Trigonal Na3InCl6 from first principles

This crystal was modelled from Na3LuCl6 (R3; itself a constructed crystal) by replacing Lu by In.

How was it computed?
We optimised the atoms and lattice with plane-wave HSE06 in our DFT code, keeping the symmetry. For comparison we relaxed it with r2SCAN (our DFT code) and PBEsol+SOC (our DFT code).

Computing times, on virtual CPUs of a shared AMD EPYC server
Method | k-points | One run
HSE06 (our DFT code) | 4×4×4 | 96 s on 2 CPUs
r2SCAN (our DFT code) | 4×4×4 | 40 s on 1 CPU
PBEsol+SOC (our DFT code) | 4×4×4 | 1.7 min on 2 CPUs
SCAN (VASP) | 4×4×4 | not given
HLE17 (VASP) | 4×4×4 | not given
r2SCAN0 (VASP) | 3×3×3 | not given
One run is the wall time to compute the 10-atom cell from scratch, at fixed geometry with those k-points, plus any analysis of its bands, orbitals and charges, which differs between methods.

What does the calculation predict?
Band gap (eV): HSE06 gives 5.09, r2SCAN gives 4.31, PBEsol+SOC gives 3.62
Formation energy (eV/atom): HSE06 gives −1.671, r2SCAN gives −1.821
Volume per atom (Å³): HSE06 gives 25.52, r2SCAN gives 24.94, PBEsol+SOC gives 24.87
Harmonic-mean electron mass (m_e): HSE06 gives 0.621, r2SCAN gives 0.722, PBEsol+SOC gives 0.618

In HSE06 the gap is indirect. HLE17 in the program VASP disagrees on the harmonic-mean electron mass, giving 1.141 m_e. Local-orbital PBEsol in the program CP2K has no result, as its relaxation didn't settle in 14 steps.

What is known of its stability?
At 0 K, the machine-learned potential PET-OMat-S finds no imaginary vibration in a supercell of 80 atoms.

Where are the atoms?
The crystal is trigonal (R3). Its primitive cell in extended XYZ format, in Å:
10
Lattice="3.4583 1.9966 6.1597 -3.4583 1.9966 6.1597 0 -3.9933 6.1597" pbc="T T T"
Na 0 0 0.013
Na 0 0 14.758
Na 0 0 9.405
Cl 2.581 0.063 10.516
Cl -1.236 -2.267 10.516
Cl -1.345 2.204 10.516
Cl 1.052 -1.706 7.296
Cl -2.004 -0.058 7.296
Cl 0.951 1.764 7.296
In 0 0 5.718

Na has 6 Cl at 2.75 to 2.95 Å; In has 6 Cl at 2.52 to 2.55 Å.